Relaxed structures from a DFT study of atomic H adsorbed on Rh(111) precovered with 7.0 SiCl per nm²

They can include metastable forms and reference structures, such as a clean host or a free molecule. Learned potentials proposed many of the starting structures, and made any amorphous part.

A slab (Cl7HRh64Si7), relaxed in rev-vdW-DF2 with the first 32 atoms held:
79
Lattice="10.7803 0 0 -5.3901 9.336 0 0 0 22.5" pbc="T T F"
Rh 0 1.556 6
Rh 2.695 1.556 6
Rh 5.39 1.556 6
Rh 8.085 1.556 6
Rh -1.347 3.89 6
Rh 1.347 3.89 6
Rh 4.043 3.89 6
Rh 6.738 3.89 6
Rh -2.695 6.224 6
Rh 0 6.224 6
Rh 2.695 6.224 6
Rh 5.39 6.224 6
Rh -4.043 8.558 6
Rh -1.348 8.558 6
Rh 1.348 8.558 6
Rh 4.043 8.558 6
Rh 1.347 0.778 8.2
Rh 4.043 0.778 8.2
Rh 6.738 0.778 8.2
Rh 9.433 0.778 8.2
Rh 0 3.112 8.2
Rh 2.695 3.112 8.2
Rh 5.39 3.112 8.2
Rh 8.085 3.112 8.2
Rh -1.347 5.446 8.2
Rh 1.347 5.446 8.2
Rh 4.043 5.446 8.2
Rh 6.738 5.446 8.2
Rh -2.695 7.78 8.2
Rh 0 7.78 8.2
Rh 2.695 7.78 8.2
Rh 5.39 7.78 8.2
Rh 0.002 0 10.377
Rh 2.705 0.011 10.385
Rh 5.382 0.008 10.379
Rh 8.078 0.003 10.377
Rh 1.336 2.334 10.376
Rh 4.046 2.324 10.379
Rh 6.745 2.341 10.398
Rh 9.43 2.336 10.395
Rh -0.008 4.666 10.364
Rh 2.702 4.675 10.361
Rh 5.386 4.668 10.377
Rh 8.083 4.665 10.394
Rh -4.043 7.005 10.377
Rh -1.356 7 10.376
Rh 1.356 7.005 10.361
Rh 4.043 7.005 10.402
Rh -4.038 8.565 12.546
Rh -0.027 1.543 12.609
Rh 5.382 1.558 12.59
Rh -1.336 3.902 12.616
Rh 1.344 3.928 12.594
Rh 3.998 3.885 12.56
Rh -2.72 6.215 12.602
Rh 0.025 6.212 12.593
Rh 2.672 6.22 12.553
Rh 1.317 8.53 12.566
Rh 2.68 1.56 12.722
Rh 8.071 1.556 12.718
Rh 6.723 3.886 12.726
Rh 5.376 6.236 12.713
Rh 4.038 8.55 12.716
Rh -1.355 8.554 12.717
H 1.312 5.427 13.625
Si 4.125 0.836 14.348
Si 1.219 2.429 14.294
Si 5.216 4.605 14.319
Si -1.336 6.854 14.291
Si 5.538 7.878 14.329
Si 2.549 9.23 14.32
Si 8.173 3.172 14.354
Cl 1.114 2.61 16.335
Cl 4.929 4.555 16.348
Cl -1.238 6.672 16.332
Cl 4.258 0.911 16.389
Cl 8.255 3.22 16.399
Cl 5.829 8.045 16.351
Cl 2.362 9.011 16.35

A slab (Cl7HRh64Si7), relaxed in rev-vdW-DF2 with the first 32 atoms held:
79
Lattice="10.7803 0 0 -5.3901 9.336 0 0 0 22.5" pbc="T T F"
Rh 0 1.556 6
Rh 2.695 1.556 6
Rh 5.39 1.556 6
Rh 8.085 1.556 6
Rh -1.347 3.89 6
Rh 1.347 3.89 6
Rh 4.043 3.89 6
Rh 6.738 3.89 6
Rh -2.695 6.224 6
Rh 0 6.224 6
Rh 2.695 6.224 6
Rh 5.39 6.224 6
Rh -4.043 8.558 6
Rh -1.348 8.558 6
Rh 1.348 8.558 6
Rh 4.043 8.558 6
Rh 1.347 0.778 8.2
Rh 4.043 0.778 8.2
Rh 6.738 0.778 8.2
Rh 9.433 0.778 8.2
Rh 0 3.112 8.2
Rh 2.695 3.112 8.2
Rh 5.39 3.112 8.2
Rh 8.085 3.112 8.2
Rh -1.347 5.446 8.2
Rh 1.347 5.446 8.2
Rh 4.043 5.446 8.2
Rh 6.738 5.446 8.2
Rh -2.695 7.78 8.2
Rh 0 7.78 8.2
Rh 2.695 7.78 8.2
Rh 5.39 7.78 8.2
Rh 9.426 2.334 10.348
Rh 2.693 0.006 10.386
Rh 5.391 0.014 10.36
Rh 8.082 0.009 10.377
Rh 1.347 2.327 10.378
Rh 4.023 2.333 10.424
Rh 6.725 2.336 10.394
Rh 0.008 4.667 10.393
Rh 2.694 4.668 10.373
Rh 5.386 4.657 10.395
Rh 8.082 4.669 10.381
Rh -1.35 6.993 10.366
Rh 1.342 7 10.361
Rh 4.056 7.008 10.372
Rh 6.728 7.006 10.385
Rh -5.384 9.33 10.393
Rh -0.066 1.558 12.525
Rh 2.681 6.286 12.54
Rh 5.392 1.541 12.618
Rh 8.09 1.601 12.599
Rh -1.321 3.872 12.583
Rh -0.009 6.23 12.559
Rh 5.387 6.227 12.576
Rh -2.682 6.255 12.602
Rh -1.307 8.538 12.559
Rh 1.32 8.553 12.603
Rh 1.309 3.935 12.689
Rh 4.045 3.922 12.719
Rh 6.739 3.899 12.733
Rh -4.036 8.551 12.739
Rh 4.039 8.57 12.736
Rh 2.693 1.568 12.796
H 0.02 7.804 13.612
Si 7.962 0.09 14.297
Si 1.05 2.331 14.306
Si -2.538 4.739 14.291
Si 2.654 4.908 14.302
Si -2.489 9.206 14.339
Si 5.362 3.012 14.354
Si 5.386 7.641 14.352
Cl 7.804 0.142 16.341
Cl 0.679 2.189 16.322
Cl -2.335 4.83 16.331
Cl 2.54 5.215 16.326
Cl -2.107 8.994 16.34
Cl 5.314 2.907 16.398
Cl 5.43 7.443 16.389

A slab (Cl7HRh64Si7), relaxed in rev-vdW-DF2 with the first 32 atoms held:
79
Lattice="10.7803 0 0 -5.3901 9.336 0 0 0 22.5" pbc="T T F"
Rh 0 1.556 6
Rh 2.695 1.556 6
Rh 5.39 1.556 6
Rh 8.085 1.556 6
Rh -1.347 3.89 6
Rh 1.347 3.89 6
Rh 4.043 3.89 6
Rh 6.738 3.89 6
Rh -2.695 6.224 6
Rh 0 6.224 6
Rh 2.695 6.224 6
Rh 5.39 6.224 6
Rh -4.043 8.558 6
Rh -1.348 8.558 6
Rh 1.348 8.558 6
Rh 4.043 8.558 6
Rh 1.347 0.778 8.2
Rh 4.043 0.778 8.2
Rh 6.738 0.778 8.2
Rh 9.433 0.778 8.2
Rh 0 3.112 8.2
Rh 2.695 3.112 8.2
Rh 5.39 3.112 8.2
Rh 8.085 3.112 8.2
Rh -1.347 5.446 8.2
Rh 1.347 5.446 8.2
Rh 4.043 5.446 8.2
Rh 6.738 5.446 8.2
Rh -2.695 7.78 8.2
Rh 0 7.78 8.2
Rh 2.695 7.78 8.2
Rh 5.39 7.78 8.2
Rh 2.686 0.001 10.357
Rh 5.393 0.003 10.376
Rh 8.084 0.014 10.39
Rh 10.764 0.002 10.394
Rh -1.341 2.333 10.405
Rh 1.35 2.337 10.385
Rh 4.056 2.329 10.383
Rh 6.733 2.334 10.38
Rh -2.691 4.668 10.354
Rh 0 4.662 10.383
Rh 2.684 4.66 10.409
Rh 5.375 4.67 10.386
Rh -1.351 7.003 10.367
Rh 1.34 7.003 10.358
Rh 4.039 6.994 10.383
Rh 6.732 7.007 10.382
Rh 2.736 1.533 12.534
Rh 6.746 3.949 12.543
Rh -1.395 3.906 12.581
Rh 4.049 3.864 12.62
Rh -2.657 6.204 12.602
Rh -0.01 6.293 12.573
Rh 2.677 6.25 12.605
Rh -1.411 8.54 12.563
Rh 1.351 8.54 12.611
Rh -4.036 8.595 12.598
Rh 4.039 8.561 12.634
Rh 0.016 1.555 12.733
Rh 5.362 1.564 12.737
Rh 8.091 1.59 12.743
Rh 5.386 6.223 12.732
Rh 1.361 3.924 12.804
H 2.626 7.741 13.629
Si 1.578 2.213 14.33
Si 6.707 2.582 14.319
Si -0.2 4.837 14.286
Si 3.908 5.375 14.314
Si -3.91 7.074 14.29
Si -0.089 9.139 14.283
Si 9.443 0.699 14.366
Cl 1.88 2.019 16.347
Cl 6.708 2.941 16.339
Cl -0.403 4.935 16.326
Cl -3.752 7.157 16.332
Cl -0.118 8.905 16.321
Cl 9.376 0.437 16.395
Cl 3.702 5.463 16.351

A slab (Cl7Rh64Si7), relaxed in rev-vdW-DF2 with the first 32 atoms held:
78
Lattice="10.7803 0 0 -5.3901 9.336 0 0 0 22.5" pbc="T T F"
Rh 0 1.556 6
Rh 2.695 1.556 6
Rh 5.39 1.556 6
Rh 8.085 1.556 6
Rh -1.347 3.89 6
Rh 1.347 3.89 6
Rh 4.043 3.89 6
Rh 6.738 3.89 6
Rh -2.695 6.224 6
Rh 0 6.224 6
Rh 2.695 6.224 6
Rh 5.39 6.224 6
Rh -4.043 8.558 6
Rh -1.348 8.558 6
Rh 1.348 8.558 6
Rh 4.043 8.558 6
Rh 1.347 0.778 8.2
Rh 4.043 0.778 8.2
Rh 6.738 0.778 8.2
Rh 9.433 0.778 8.2
Rh 0 3.112 8.2
Rh 2.695 3.112 8.2
Rh 5.39 3.112 8.2
Rh 8.085 3.112 8.2
Rh -1.347 5.446 8.2
Rh 1.347 5.446 8.2
Rh 4.043 5.446 8.2
Rh 6.738 5.446 8.2
Rh -2.695 7.78 8.2
Rh 0 7.78 8.2
Rh 2.695 7.78 8.2
Rh 5.39 7.78 8.2
Rh 0.002 0 10.377
Rh 2.703 0.011 10.385
Rh 5.382 0.009 10.384
Rh 8.078 0.003 10.38
Rh 1.335 2.33 10.372
Rh 4.047 2.323 10.384
Rh 6.745 2.339 10.401
Rh 9.429 2.336 10.402
Rh -0.013 4.663 10.351
Rh 2.705 4.674 10.35
Rh 5.386 4.668 10.381
Rh 8.082 4.665 10.402
Rh -4.044 7.005 10.377
Rh -1.361 7.002 10.374
Rh 1.357 7.008 10.35
Rh 4.048 7.008 10.399
Rh 1.343 3.958 12.55
Rh 0.053 6.196 12.547
Rh 2.65 6.208 12.53
Rh -4.038 8.565 12.543
Rh -0.027 1.544 12.615
Rh 5.378 1.556 12.596
Rh -1.316 3.912 12.639
Rh 3.981 3.893 12.567
Rh -2.72 6.215 12.605
Rh 1.315 8.513 12.574
Rh 2.674 1.565 12.729
Rh 8.068 1.556 12.717
Rh 6.722 3.885 12.726
Rh 5.372 6.236 12.72
Rh -1.353 8.547 12.724
Rh 4.037 8.549 12.725
Si 1.214 2.492 14.278
Si 5.217 4.601 14.32
Si -1.284 6.816 14.272
Si 5.546 7.88 14.332
Si 2.545 9.235 14.323
Si 4.112 0.828 14.35
Si 8.172 3.172 14.355
Cl 1.116 2.669 16.32
Cl 4.933 4.55 16.35
Cl -1.182 6.644 16.314
Cl 4.236 0.898 16.392
Cl 8.248 3.216 16.4
Cl 5.845 8.052 16.352
Cl 2.361 9.019 16.353
